Relaxed structures from a DFT study of these cases:
- an O vacancy near the interface of amorphous SiO2 on amorphous InGaZnO4 (model 2)
- an O vacancy with added 2 H near the interface of amorphous SiO2 on amorphous InGaZnO4 (model 2)

They can include metastable forms and reference structures, such as a clean host or a free molecule. Learned potentials proposed many of the starting structures, and made any amorphous part.

A periodic cell (Ga20H2In20O149Si35Zn20, charge +4), relaxed in r2SCAN:
246
Lattice="11 0 0 0 11 0 0 0 26.7144" pbc="T T T"
In 8.284 5.614 0.043
In 10.979 8.985 0.027
O 6.978 1.278 0.073
O 1.302 6.917 0.089
O 3.572 9.092 0.137
Zn 10.683 3.371 0.625
O 7.303 3.758 0.577
O 6.655 6.791 0.715
O 9.607 10.477 0.818
Zn 5.802 0.043 0.92
O 6.704 9.367 0.868
Ga 2.516 10.506 1.097
Zn 2.794 7.642 1.209
O 9.863 7.794 1.353
Zn 2.356 2.547 1.691
Zn 0.018 6.239 1.656
O 4.154 0.074 1.828
O 3.883 6.231 1.751
O 1.488 9.101 1.798
O 1.016 4.124 1.974
O 9.774 2.437 2.119
O 9.131 5.318 2.066
In 8.463 9.168 2.136
Zn 10.416 0.58 2.229
O 1.448 0.855 2.15
In 5.702 6.61 2.585
In 7.981 3.43 2.682
O 3.44 3.294 3.035
In 2.765 5.247 3.239
O 1.176 6.685 3.197
O 6.598 2.034 3.347
O 7.478 7.674 3.329
O 8.975 10.756 3.442
Ga 4.524 10.236 3.494
O 6.841 5.093 3.631
Ga 1.546 8.465 3.618
In 0.086 3.382 3.714
Ga 8.564 6.104 3.675
O 3.474 8.717 3.715
O 6.346 10.209 3.706
Zn 4.796 2.375 3.983
Zn 1.849 0.583 4.066
Ga 7.346 0.687 4.372
O 4.452 6.226 4.421
O 3.757 0.606 4.492
O 9.289 4.036 4.46
O 0.813 9.889 4.578
O 0.533 1.745 4.884
Zn 6.904 8.708 5.018
O 1.649 4.564 5.138
O 9.47 6.72 5.179
Zn 9.958 10.779 5.161
Ga 5.84 5.202 5.328
Ga 3.752 7.724 5.457
O 8.686 1.279 5.556
O 1.794 7.741 5.593
O 4.741 3.643 5.652
O 6.719 6.84 5.946
O 5.047 9.052 5.93
In 0.401 6.167 6.022
O 6.156 0.968 6.138
O 8.349 9.552 6.115
Ga 2.94 3.664 6.196
In 4.278 0.093 6.503
In 9.137 3.143 6.457
O 7.235 4.394 6.452
Ga 1.079 9.366 6.496
Ga 8.311 6.005 6.595
O 2.682 1.855 6.714
Ga 0.847 1.487 6.774
O 0.01 10.866 6.9
O 4.101 6.688 7.021
Zn 6.153 2.767 7.096
Zn 7.778 0.286 7.196
O 9.856 5.094 7.224
O 2.696 9.815 7.243
Zn 5.739 7.729 7.405
O 10.837 8.303 7.617
Ga 9.026 8.77 7.621
O 10.915 2.758 7.667
O 7.944 2.11 8.003
O 2.86 4.16 7.976
O 1.283 6.157 8.048
O 8.185 7.138 8.157
Ga 3.146 5.983 8.386
O 4.413 0.544 8.601
Zn 0.354 4.473 8.573
Zn 3.215 2.392 8.73
O 8.221 9.951 8.819
O 5.485 3.084 8.924
O 5.431 8.65 9.002
In 3.582 9.575 9.098
Ga 0.594 7.543 9.24
O 1.615 1.147 9.389
Ga 8.211 2.574 9.72
Ga 8.675 6.134 9.657
O 2.532 7.69 9.703
O 7.775 4.505 9.788
O 4.445 5.839 9.79
Ga 5.822 4.575 9.909
H 2.239 0.693 10.01
O 10.443 6.267 10.01
Zn 9.543 10.517 10.113
O 9.643 1.46 10.186
In 5.255 1.354 10.326
Ga 0.349 2.041 10.35
In 6.826 8.926 10.449
O 0.543 3.818 10.462
O 10.935 9.048 10.472
O 3.594 2.559 10.74
O 3.162 10.542 10.904
O 7.153 2.042 11.146
O 7.909 7.103 11.063
Ga 3.717 7.086 11.202
O 5.796 10.617 11.387
O 8.438 9.775 11.644
In 1.421 9.876 11.702
Ga 3.696 3.966 11.826
O 5.626 4.556 11.821
Zn 10.938 4.977 11.798
O 5.342 7.885 11.879
O 0.479 1.151 12.127
O 3.043 5.669 12.228
In 9.595 8.095 12.252
H 10.539 1.026 12.428
O 2.765 8.284 12.421
In 7.326 0.335 12.66
Zn 6.981 3.368 12.712
In 6.708 6.402 12.771
O 10.829 6.538 12.771
In 4.291 9.769 12.792
O 8.128 4.788 13.349
O 2.942 3.408 13.422
Zn 1.412 7.265 13.429
O 0.327 9.155 13.423
O 6.042 1.964 13.544
O 10.491 3.679 13.524
O 9.078 0.794 13.612
O 2.409 10.718 13.647
In 1.121 2.338 13.815
O 8.177 7.591 13.799
O 5.649 10.601 14.181
In 3.408 5.199 14.387
O 5.302 6.263 14.399
Si 9.243 4.218 14.463
Si 1.2 10.069 14.505
Si 5.548 1.111 14.844
O 0.191 0.262 14.947
Si 9.542 0.122 15.006
O 8.937 9.635 15.121
O 8.347 3.088 15.219
O 2.153 6.664 15.17
O 4.07 1.517 15.337
Si 8.223 8.204 15.313
O 4.106 8.323 15.568
O 1.654 2.734 15.681
O 9.799 5.151 15.675
Si 5.357 7.291 15.702
O 6.67 8.186 15.783
O 1.615 9.171 15.764
O 6.586 1.341 16.064
Si 2.61 7.949 16.113
Si 3.141 2.522 16.194
O 3.911 4.056 16.183
O 9.154 0.89 16.351
Si 8.02 2.026 16.407
O 9.032 7.427 16.451
O 5.091 6.298 16.946
Si 9.411 5.97 17.045
Si 4.667 4.828 17.469
O 3.069 2.036 17.699
O 2.638 7.67 17.668
O 8.166 5.284 17.825
O 8.115 2.654 17.877
O 5.936 3.962 17.857
O 10.572 6.186 18.143
O 0.688 0.842 18.436
Si 7.437 3.988 18.475
O 3.625 4.908 18.665
Si 1.945 1.835 18.838
O 1.326 3.247 19.3
Si 2.597 7.987 19.267
O 9.839 9.818 19.266
O 3 9.518 19.544
Si 10.812 0.097 19.599
Si 10.852 6.587 19.709
O 1.127 7.571 19.755
O 2.844 1.155 19.999
O 7.401 3.94 20.08
O 3.645 7.078 20.075
Si 3.777 5.482 20.191
O 9.866 1.162 20.398
O 9.671 7.454 20.41
O 0.098 5.21 20.541
Si 9.265 9.009 20.599
Si 2.527 10.681 20.573
Si 1.216 4.045 20.702
O 5.237 5.21 20.748
O 0.929 10.567 20.662
O 7.674 9.043 20.966
O 2.628 4.766 21.06
Si 6.5 4.432 21.345
Si 9.344 0.587 21.83
O 0.93 2.925 21.843
O 9.787 9.98 21.854
O 7.725 0.518 21.963
O 3.163 10.594 22.027
O 5.917 3.206 22.236
O 7.356 5.448 22.231
Si 7.205 9.977 22.232
O 5.613 9.817 22.312
O 9.993 1.506 22.995
Si 4.403 10.595 23.025
Si 0.421 2.25 23.202
O 8.834 7.334 23.389
O 4.965 1.044 23.454
O 9.588 4.903 23.481
Si 8.24 5.824 23.514
Si 5.366 2.589 23.602
O 7.797 9.661 23.733
O 1.341 1.169 24.033
O 3.987 3.286 24.192
O 0.451 3.41 24.333
O 0.897 5.949 24.413
Si 8.844 8.605 24.381
O 3.861 9.863 24.359
Si 10.743 4.824 24.57
O 6.508 2.805 24.759
O 10.276 9.154 24.836
O 7.473 5.583 24.894
O 3.111 7.318 24.933
O 5.543 8.197 25.406
Si 3.984 8.623 25.352
Si 2.049 6.242 25.502
Si 1.159 1.208 25.644
Si 3.488 3.407 25.714
O 8.154 8.104 25.811
O 2.797 4.846 25.957
O 10.199 4.838 26.14
O 10.704 1.724 26.215
O 2.35 2.278 26.279
O 1.47 10.752 26.288
Si 6.384 2.78 26.371
Zn 8.91 0.908 26.51
Si 6.696 8.136 26.502
O 4.774 3.028 26.688

A periodic cell (Ga20H2In20O149Si35Zn20, charge +4), relaxed in r2SCAN:
246
Lattice="11 0 0 0 11 0 0 0 26.7144" pbc="T T T"
In 8.314 5.699 0.046
In 10.979 9.067 0.033
O 1.317 6.932 0.07
O 3.594 9.095 0.123
Zn 8.979 1.119 0.185
O 6.99 1.387 0.172
Zn 10.705 3.409 0.55
O 7.242 3.885 0.568
O 6.661 6.851 0.718
Zn 5.849 0.095 0.924
O 6.765 9.425 0.873
O 9.718 10.535 0.973
Ga 2.545 10.515 1.062
Zn 2.815 7.642 1.17
O 9.852 7.795 1.299
Zn 0.031 6.275 1.621
Zn 2.368 2.553 1.672
O 3.885 6.226 1.747
O 4.199 0.054 1.799
O 1.517 9.094 1.775
O 9.577 2.401 1.857
O 0.987 4.137 1.934
O 1.567 0.84 2.082
O 9.136 5.333 2.08
In 8.509 9.184 2.164
Zn 10.51 0.677 2.423
In 7.912 3.445 2.624
In 5.708 6.611 2.576
O 3.372 3.293 3.097
In 2.751 5.263 3.229
O 1.158 6.691 3.213
O 6.567 2.023 3.342
O 7.485 7.669 3.339
Ga 4.502 10.222 3.451
O 8.898 10.753 3.519
O 6.802 5.088 3.649
Ga 1.565 8.481 3.578
In 0.045 3.489 3.675
Ga 8.543 6.083 3.69
O 3.483 8.691 3.713
O 6.297 10.173 3.767
Zn 4.784 2.379 3.987
Zn 1.877 0.676 4.082
Ga 7.329 0.659 4.342
O 0.21 1.568 4.31
O 9.234 4.045 4.437
O 4.421 6.208 4.415
O 3.763 0.601 4.452
O 0.86 9.888 4.576
Zn 6.869 8.693 5.027
Zn 10.05 0.06 5.111
O 1.546 4.527 5.137
O 9.44 6.701 5.212
Ga 5.776 5.193 5.359
Ga 3.735 7.681 5.457
O 8.588 1.317 5.579
O 1.808 7.716 5.635
O 4.66 3.621 5.685
O 6.676 6.844 5.958
O 4.952 9.028 6.005
Ga 2.82 3.531 6.143
In 0.37 6.188 6.053
O 6.075 0.977 6.165
O 8.196 9.556 6.203
In 9.094 3.158 6.439
Ga 1.058 9.377 6.427
In 4.209 0.085 6.469
O 2.501 1.73 6.534
O 7.189 4.397 6.481
Ga 8.261 6.016 6.61
O 10.924 10.845 6.886
O 4.143 6.572 7.008
Zn 6.098 2.745 7.116
Zn 7.718 0.288 7.16
O 9.814 5.14 7.311
O 2.584 9.909 7.319
Ga 0.891 1.29 7.409
Zn 5.697 7.747 7.43
O 10.885 2.805 7.539
O 10.83 8.276 7.551
Ga 9.017 8.789 7.614
O 7.92 2.096 8.016
O 2.754 4.016 7.952
O 1.338 6.157 8.108
O 8.151 7.158 8.179
Ga 3.177 5.81 8.317
Zn 0.37 4.439 8.534
O 4.381 0.617 8.588
Zn 3.17 2.31 8.811
O 8.259 9.914 8.894
O 5.477 3.078 8.969
Ga 0.73 7.702 9.146
O 5.402 8.644 9.054
In 3.589 9.686 9.126
O 1.485 1.196 9.208
Ga 8.66 6.141 9.633
Ga 8.189 2.557 9.723
O 2.558 7.849 9.745
O 7.784 4.518 9.81
O 4.365 5.763 9.81
Ga 5.833 4.563 9.923
O 10.464 6.47 9.922
Zn 9.609 10.525 10.12
O 9.629 1.473 10.223
Ga 0.356 2.067 10.315
In 5.188 1.335 10.391
In 6.909 8.924 10.404
O 0.061 9.16 10.406
O 0.371 3.87 10.492
O 3.546 2.597 10.776
H 10.717 6.455 10.915
O 3.373 10.605 11.02
O 7.984 7.092 11.101
O 7.125 2.07 11.163
Ga 3.74 7.141 11.156
O 5.925 10.607 11.36
In 1.522 10.008 11.634
O 8.511 9.779 11.685
Ga 3.679 4.053 11.792
O 5.643 4.585 11.837
O 5.394 7.855 11.864
O 0.496 1.173 12.077
Zn 10.886 4.593 12.181
O 3.043 5.753 12.248
H 10.559 1.081 12.382
O 10.926 6.503 12.378
In 9.607 8.159 12.378
O 2.813 8.368 12.424
In 7.377 0.371 12.636
Zn 6.978 3.36 12.727
In 4.412 9.729 12.745
In 6.743 6.364 12.765
Zn 1.502 7.18 13.244
O 2.935 3.438 13.377
O 8.22 4.683 13.383
O 0.356 9.105 13.353
O 6.061 1.952 13.577
O 9.049 0.808 13.687
O 10.551 3.504 13.714
O 2.274 10.869 13.66
In 1.362 2.049 13.846
O 8.246 7.459 13.852
O 5.641 10.582 14.188
In 3.424 5.159 14.416
O 5.337 6.203 14.4
Si 1.142 10.029 14.48
Si 9.258 4.104 14.572
Si 5.544 1.086 14.856
O 0.131 0.18 15.004
Si 9.492 0.077 15.053
O 2.118 6.635 15.085
O 8.941 9.559 15.073
O 4.057 1.509 15.322
Si 8.226 8.14 15.344
O 8.339 3.034 15.356
O 4.101 8.252 15.528
O 1.7 2.731 15.68
O 9.816 5.13 15.702
Si 5.366 7.247 15.69
O 6.662 8.172 15.746
O 1.632 9.136 15.704
O 6.536 1.298 16.114
Si 2.595 7.896 16.056
Si 3.172 2.514 16.233
O 3.953 4.036 16.201
O 9.075 0.77 16.426
Si 7.976 1.941 16.505
O 8.997 7.385 16.514
O 5.132 6.276 16.953
Si 9.427 5.929 17.087
Si 4.704 4.811 17.493
O 2.615 7.626 17.615
O 3.105 2.026 17.731
O 5.962 3.938 17.89
O 8.216 5.193 17.86
O 8.08 2.552 17.977
O 10.599 6.178 18.157
O 0.705 0.859 18.432
Si 7.454 3.931 18.534
O 3.643 4.898 18.666
Si 1.962 1.838 18.861
Si 2.611 7.983 19.214
O 9.84 9.829 19.249
O 1.361 3.263 19.306
O 3.007 9.522 19.463
Si 10.825 0.097 19.586
Si 10.875 6.594 19.722
O 1.156 7.569 19.742
O 2.85 1.146 20.019
O 3.679 7.094 20.017
O 7.42 3.929 20.133
Si 3.798 5.5 20.184
O 9.9 1.174 20.388
O 9.696 7.471 20.407
Si 2.541 10.65 20.544
O 0.114 5.218 20.551
Si 9.28 9.026 20.595
O 0.944 10.528 20.623
Si 1.241 4.061 20.711
O 5.259 5.229 20.733
O 7.691 9.057 20.958
O 2.645 4.804 21.06
Si 6.507 4.457 21.375
Si 9.366 0.608 21.823
O 0.965 2.939 21.842
O 9.809 9.999 21.841
O 7.746 0.537 21.938
O 3.178 10.517 21.99
O 7.351 5.497 22.239
Si 7.226 9.998 22.225
O 5.916 3.239 22.257
O 5.636 9.835 22.302
O 10.015 1.534 22.976
Si 4.408 10.595 23.002
Si 0.438 2.276 23.204
O 4.931 1.067 23.402
O 9.6 4.941 23.448
O 8.852 7.369 23.385
Si 8.254 5.863 23.514
Si 5.353 2.599 23.608
O 7.817 9.688 23.72
O 1.371 1.202 24.018
O 3.982 3.307 24.186
O 0.457 3.45 24.317
O 3.873 9.879 24.344
O 0.916 5.988 24.375
Si 8.865 8.641 24.379
Si 10.755 4.87 24.54
O 6.484 2.795 24.775
O 10.3 9.175 24.833
O 7.499 5.61 24.896
O 3.148 7.325 24.92
Si 4.008 8.64 25.338
O 5.577 8.253 25.402
Si 2.058 6.268 25.478
Si 1.19 1.211 25.632
Si 3.484 3.432 25.707
O 8.171 8.134 25.805
O 2.782 4.865 25.942
O 10.212 4.904 26.11
O 10.765 1.75 26.205
O 1.507 10.74 26.238
O 2.378 2.285 26.264
Si 6.371 2.845 26.387
Si 6.721 8.197 26.509
O 4.76 3.084 26.698

A periodic cell (Ga20H2In20O149Si35Zn20, charge +4), relaxed in r2SCAN:
246
Lattice="11 0 0 0 11 0 0 0 26.7144" pbc="T T T"
In 8.426 5.801 0.147
O 1.369 6.879 0.126
O 3.574 9.094 0.097
Zn 9.024 1.034 0.186
O 7.06 1.414 0.152
Zn 10.721 3.359 0.564
O 7.274 3.933 0.578
O 6.714 6.917 0.773
O 6.771 9.465 0.918
Zn 5.89 0.175 0.961
O 9.762 10.429 0.966
O 9.818 7.621 1.146
Ga 2.55 10.482 1.077
Zn 2.879 7.646 1.182
Zn 2.415 2.479 1.667
Zn 0.079 6.197 1.679
O 4.224 0.015 1.8
O 3.916 6.217 1.758
O 1.515 9.036 1.792
O 9.6 2.349 1.882
O 0.996 4.124 1.975
O 1.598 0.792 2.117
In 8.541 9.046 2.132
O 9.179 5.275 2.187
Zn 10.556 0.577 2.42
In 7.884 3.398 2.581
In 5.747 6.59 2.613
O 3.52 3.263 2.954
O 6.568 1.902 3.239
In 2.787 5.177 3.18
O 1.094 6.665 3.389
O 7.585 7.586 3.43
Ga 4.511 10.195 3.46
O 8.936 10.642 3.466
In 10.966 3.384 3.648
Ga 1.615 8.496 3.615
O 6.777 5.02 3.667
O 3.518 8.653 3.693
Ga 8.537 5.931 3.831
O 6.293 10.091 3.838
Zn 4.809 2.308 3.991
Ga 7.405 0.546 4.173
Zn 1.871 0.689 4.183
O 0.127 1.468 4.266
O 4.42 6.192 4.41
O 3.783 0.56 4.469
O 9.159 3.949 4.455
O 0.838 9.877 4.591
O 1.627 4.41 4.994
Zn 6.865 8.646 5.13
Zn 9.958 10.991 5.15
Ga 5.724 5.16 5.376
O 9.485 6.426 5.419
Ga 3.766 7.637 5.507
O 8.427 1.222 5.562
O 4.646 3.563 5.618
In 0.579 6.157 5.67
O 1.872 7.793 5.663
O 6.654 6.8 6.001
Ga 2.835 3.47 6.138
O 4.931 8.984 6.08
O 8.249 9.551 6.191
O 5.924 1.011 6.437
O 2.381 1.675 6.378
In 8.863 3.074 6.42
In 4.128 0.059 6.534
O 7.097 4.363 6.496
Ga 1.001 9.433 6.451
Ga 8.18 5.995 6.79
O 10.865 10.904 6.888
O 4.086 6.442 7.022
O 10.828 2.966 7.138
Zn 7.576 0.266 7.216
Zn 5.962 2.792 7.232
Ga 0.78 1.409 7.325
O 2.516 9.921 7.356
Zn 5.618 7.616 7.549
O 10.817 8.361 7.573
Ga 8.989 8.859 7.691
O 1.179 5.894 7.766
O 2.892 3.912 7.921
O 9.265 5.043 8.02
O 7.852 2.132 8.102
O 8.042 7.304 8.239
Zn 0.08 4.388 8.426
Ga 3.166 5.707 8.459
O 4.18 0.57 8.741
Ga 0.774 7.393 8.822
O 8.203 10.051 8.896
Zn 3.075 2.296 8.975
O 5.386 8.773 9.024
O 1.311 1.392 9.125
O 5.417 3.192 9.088
In 3.498 9.585 9.13
O 2.545 7.526 9.417
Ga 8.692 6.11 9.569
O 4.777 6.124 9.672
Ga 8.182 2.705 9.787
O 10.492 6.67 9.929
Ga 5.843 4.68 10.048
O 7.733 4.563 10.172
Zn 9.471 10.707 10.21
In 5.329 1.382 10.293
O 9.598 1.618 10.27
O 0.167 3.972 10.439
O 2.641 4.968 10.395
In 6.846 8.983 10.421
Ga 0.323 2.136 10.463
H 1.692 4.698 10.451
O 10.869 9.442 10.725
H 10.773 6.657 10.92
O 3.536 2.202 10.953
Ga 3.823 7.177 11.001
O 8.018 7.165 11.07
O 7.116 2.114 11.215
O 3.154 9.39 11.198
O 5.739 10.679 11.42
Ga 3.531 3.858 11.645
O 8.314 9.872 11.71
In 1.394 10.346 11.74
O 5.323 4.569 11.893
O 5.424 7.953 11.934
O 0.894 1.359 12.039
Zn 10.555 4.722 12.097
In 9.652 8.355 12.259
O 10.806 6.57 12.37
O 3.047 6.783 12.617
In 7.315 0.453 12.691
Zn 6.806 3.48 12.713
In 6.875 6.567 12.809
In 4.461 9.698 12.879
O 2.599 3.926 13.207
O 8.067 4.814 13.41
Zn 1.314 7.148 13.393
O 0.52 9.006 13.46
O 2.555 10.524 13.644
O 9.02 0.831 13.726
O 6.114 2.026 13.668
O 10.344 3.643 13.666
In 1.079 2.393 13.786
O 8.377 7.655 13.869
In 3.536 5.455 14.251
O 5.691 10.644 14.257
O 5.498 6.316 14.427
Si 1.294 9.997 14.54
Si 9.103 4.229 14.596
O 0.282 0.244 14.836
Si 5.593 1.145 14.926
Si 9.619 0.172 15.042
O 2.111 6.701 15.217
O 4.104 1.635 15.313
O 9.127 9.652 15.255
O 8.216 3.149 15.378
Si 8.325 8.268 15.39
O 4.144 8.29 15.515
O 1.714 2.844 15.584
O 9.747 5.207 15.714
Si 5.468 7.355 15.72
O 6.737 8.32 15.746
O 1.699 9.234 15.878
Si 3.187 2.678 16.146
O 3.973 4.198 16.111
Si 2.651 7.95 16.141
O 6.616 1.263 16.177
O 9.279 0.98 16.384
Si 8.03 1.994 16.514
O 8.992 7.445 16.582
O 5.244 6.37 16.973
Si 9.419 5.986 17.131
Si 4.742 4.9 17.445
O 3.083 2.211 17.653
O 2.779 7.693 17.694
O 5.974 3.983 17.858
O 8.228 5.245 17.927
O 8.109 2.597 17.992
O 10.631 6.203 18.167
O 0.744 0.915 18.387
Si 7.452 3.964 18.546
O 3.696 4.994 18.641
Si 1.987 1.921 18.799
O 9.916 9.877 19.223
O 1.343 3.304 19.309
Si 2.684 8.03 19.289
Si 10.877 0.165 19.559
O 3.084 9.563 19.558
Si 10.923 6.636 19.725
O 1.2 7.619 19.736
O 2.927 1.215 19.907
O 7.417 3.93 20.147
O 3.712 7.121 20.12
Si 3.839 5.521 20.189
O 9.926 1.226 20.354
O 9.74 7.52 20.395
Si 2.603 10.766 20.538
O 0.161 5.274 20.579
Si 9.328 9.077 20.557
O 1.004 10.652 20.618
Si 1.265 4.091 20.719
O 5.286 5.228 20.763
O 7.733 9.109 20.901
O 2.69 4.794 21.044
Si 6.507 4.419 21.405
Si 9.391 0.65 21.784
O 9.848 10.047 21.806
O 7.77 0.578 21.889
O 0.996 2.973 21.861
O 3.235 10.749 21.995
O 5.894 3.167 22.234
O 5.657 9.87 22.244
Si 7.251 10.039 22.168
O 7.328 5.404 22.353
O 10.032 1.56 22.956
Si 4.456 10.615 23.009
Si 0.46 2.282 23.206
O 8.795 7.375 23.38
O 9.618 4.96 23.506
O 5.051 1.011 23.568
Si 5.402 2.577 23.634
Si 8.254 5.856 23.584
O 7.845 9.731 23.663
O 1.376 1.186 24.017
O 4.009 3.265 24.192
O 0.465 3.429 24.347
Si 8.853 8.665 24.348
O 3.855 9.791 24.262
O 0.944 5.963 24.427
Si 10.775 4.852 24.587
O 6.55 2.876 24.764
O 10.318 9.142 24.788
O 7.57 5.663 25.012
O 3.183 7.266 24.954
Si 4.008 8.615 25.322
O 5.58 8.265 25.429
Si 2.098 6.213 25.522
Si 1.209 1.173 25.63
Si 3.524 3.38 25.718
O 8.156 8.252 25.797
O 2.815 4.807 25.975
O 10.789 1.705 26.226
O 10.255 4.873 26.164
O 1.513 10.701 26.243
O 2.414 2.23 26.269
Si 6.437 2.882 26.377
Si 6.726 8.248 26.531
O 4.814 3.041 26.689
In 0.008 8.982 26.693

A periodic cell (Ga20H2In20O149Si35Zn20, charge +2), relaxed in r2SCAN:
246
Lattice="11 0 0 0 11 0 0 0 26.7144" pbc="T T T"
O 1.435 7.04 0.034
In 0.132 8.927 0.035
Zn 8.965 0.999 0.069
O 6.935 1.217 0.084
O 3.677 9.113 0.165
O 7.24 3.732 0.416
Zn 10.607 3.393 0.608
O 6.769 6.778 0.662
O 9.766 10.407 0.825
O 6.881 9.324 0.947
Zn 5.845 10.928 0.919
Ga 2.614 10.571 1.098
Zn 2.872 7.613 1.283
O 10.041 7.723 1.411
O 9.452 2.202 1.665
Zn 2.21 2.728 1.697
O 4.144 6.266 1.738
O 1.571 9.222 1.817
O 4.247 0.094 1.884
O 9.026 5.191 1.918
Zn 0.11 6.212 1.928
O 0.809 4.179 2.034
O 1.547 0.941 2.122
Zn 10.586 0.644 2.195
In 8.688 9.101 2.17
In 7.917 3.375 2.48
In 5.917 6.697 2.584
O 1.7 6.857 2.938
O 3.445 3.358 2.967
O 6.612 1.989 3.337
In 3.092 5.351 3.334
O 7.709 7.604 3.424
O 9.134 10.822 3.387
Ga 8.685 5.909 3.637
Ga 1.729 8.604 3.618
Ga 4.644 10.351 3.577
O 6.871 5.089 3.66
O 3.623 8.851 3.791
O 6.463 10.184 3.782
Zn 1.968 0.793 4.048
Zn 4.818 2.446 3.956
In 0.172 3.882 4.043
Ga 7.572 0.636 4.127
O 10.43 6.107 4.226
O 9.099 3.805 4.293
O 4.628 6.419 4.469
O 3.879 0.705 4.587
O 0.957 10.052 4.564
O 0.565 1.935 4.706
Zn 7.006 8.656 5.1
O 1.837 4.799 5.197
Zn 9.991 10.751 5.191
Ga 5.902 5.242 5.333
O 4.712 3.778 5.459
Ga 3.869 7.86 5.51
O 1.907 7.893 5.552
O 8.503 1.122 5.665
O 8.751 9.229 5.76
O 5.195 9.155 6.026
In 0.457 6.433 6.059
Ga 3.041 3.777 6.221
O 6.747 6.809 6.163
In 8.876 3.144 6.264
Ga 1.216 9.589 6.446
Ga 0.785 1.774 6.628
O 7.075 4.31 6.586
In 4.256 0.244 6.691
O 2.651 1.985 6.654
O 6.017 1.217 6.82
O 0.099 0.084 6.855
O 10.866 3.32 6.95
O 9.675 5.694 7.014
O 4.076 6.847 7.11
Ga 7.878 5.902 7.337
O 2.788 9.907 7.336
O 0.003 8.42 7.444
Zn 7.739 0.611 7.485
Ga 9.161 8.871 7.459
Zn 5.681 7.907 7.572
Zn 6.123 2.919 7.67
O 3.243 4.198 8.006
O 8.258 2.408 8.196
O 1.208 6.13 8.17
Zn 10.802 4.717 8.338
O 8.05 7.658 8.335
Ga 3.123 6.043 8.429
O 8.566 10.252 8.577
Zn 3.066 2.396 8.781
O 4.093 0.757 8.993
O 1.141 1.788 8.963
H 1.13 0.825 9.108
O 5.451 8.943 9.138
O 7.819 5.224 9.151
Ga 0.772 7.875 9.155
In 3.506 9.731 9.346
O 6.078 3.189 9.614
O 2.625 7.759 9.61
Ga 8.065 3.423 9.723
Ga 8.713 6.669 9.807
O 0.871 9.78 9.849
Zn 10.074 10.53 9.803
O 4.285 5.884 9.922
O 10.028 4.061 10
O 10.329 7.395 10.178
In 7.145 9.338 10.189
Ga 0.226 2.671 10.409
Ga 4.98 4.323 10.531
O 10.046 1.257 10.706
O 3.647 2.979 10.759
O 6.641 0.27 10.867
In 4.832 1.186 11.037
Ga 3.487 7.024 11.248
O 7.71 7.312 11.213
O 8.9 9.789 11.316
O 3.564 10.465 11.411
O 8.149 3.043 11.564
Ga 2.098 3.696 11.649
In 1.491 10.018 11.847
In 8.318 0.869 11.91
H 10.972 1.033 11.904
Zn 9.667 4.481 12.118
O 2.635 5.505 12.106
O 4.965 7.793 12.145
O 5.503 4.739 12.264
O 0.835 0.968 12.404
In 9.468 8.019 12.374
O 2.334 8.092 12.363
O 10.417 6.178 12.673
In 6.524 6.518 12.818
Zn 6.809 3.44 12.979
Zn 1.186 6.618 13.11
O 5.694 1.898 13.158
O 0.003 9.162 13.252
In 3.995 9.274 13.318
O 2.443 3.277 13.406
O 8.062 4.815 13.658
O 10.214 3.384 13.783
O 8.706 0.573 13.858
O 7.974 7.621 13.904
In 3.566 4.91 14.033
O 2.216 10.311 13.995
O 5.357 10.507 14.11
In 0.828 2.075 14.16
Si 5.35 1.039 14.54
O 5.215 6.176 14.522
Si 0.824 9.732 14.551
Si 9.115 4.14 14.743
O 2.102 6.261 14.932
O 3.915 1.571 15.118
O 10.943 10.986 15.13
Si 9.279 10.908 15.178
O 3.752 8.188 15.43
Si 7.93 8.076 15.465
O 8.85 9.389 15.496
O 8.182 3.117 15.556
O 1.051 8.572 15.638
Si 5.089 7.26 15.739
O 6.376 1.322 15.77
O 9.869 5.088 15.821
O 6.341 8.249 15.812
O 1.539 2.572 15.937
Si 2.267 7.548 15.918
O 3.833 4.003 16.148
Si 3.103 2.455 16.191
O 8.89 0.752 16.48
Si 7.727 1.858 16.462
O 8.445 7.052 16.59
O 4.777 6.367 17.031
Si 9.342 5.837 17.171
Si 4.631 4.794 17.387
O 6.093 4.195 17.489
O 2.359 7.408 17.505
O 3.235 1.901 17.685
O 7.629 2.286 18.009
O 8.502 4.834 18.106
O 10.51 6.398 18.125
O 0.786 0.773 18.428
Si 7.327 3.799 18.466
Si 2.081 1.734 18.811
O 3.867 4.625 18.773
Si 2.538 7.87 19.057
O 1.484 3.165 19.262
O 2.94 9.421 19.261
O 9.887 9.775 19.283
Si 10.893 0.04 19.586
Si 10.852 6.574 19.713
O 3.693 7.019 19.767
O 1.17 7.492 19.803
O 2.943 1.009 19.981
O 7.018 3.821 20.026
Si 3.826 5.473 20.169
O 9.976 1.135 20.383
O 0.079 5.109 20.391
Si 2.598 10.499 20.443
O 9.728 7.438 20.505
Si 1.26 4.011 20.623
Si 9.335 9.002 20.646
O 1.005 10.457 20.625
O 2.598 4.85 21.001
O 5.186 5.415 20.992
O 7.752 9.059 21.028
Si 6.413 4.459 21.377
Si 9.447 0.601 21.831
O 1.02 2.906 21.785
O 3.3 10.213 21.843
O 9.884 9.993 21.871
O 7.828 0.539 21.984
O 7.523 5.344 22.106
O 5.808 3.258 22.261
Si 7.333 10.001 22.311
O 5.756 9.821 22.448
O 10.097 1.542 22.969
Si 4.406 10.513 22.959
O 4.723 1.069 23.217
Si 0.532 2.272 23.177
O 8.829 7.352 23.324
O 9.752 4.983 23.394
Si 8.341 5.803 23.413
Si 5.228 2.549 23.558
O 7.983 9.708 23.787
O 1.44 1.189 24.012
O 3.91 3.294 24.198
O 0.585 3.461 24.264
O 3.885 9.867 24.344
O 1.04 5.989 24.388
Si 8.979 8.569 24.38
Si 10.874 4.871 24.52
O 6.397 2.61 24.695
O 7.535 5.505 24.756
O 10.453 8.982 24.817
O 3.309 7.309 24.928
O 5.687 8.346 25.428
Si 4.094 8.659 25.379
Si 2.17 6.307 25.495
Si 1.211 1.225 25.629
Si 3.473 3.433 25.738
O 8.283 8.056 25.802
O 2.858 4.899 26.013
O 10.76 1.736 26.14
O 10.267 4.855 26.051
O 2.324 2.348 26.295
Si 6.331 2.677 26.309
O 1.591 10.785 26.268
Si 6.838 8.152 26.514
In 8.313 5.539 26.632
O 4.752 2.988 26.669
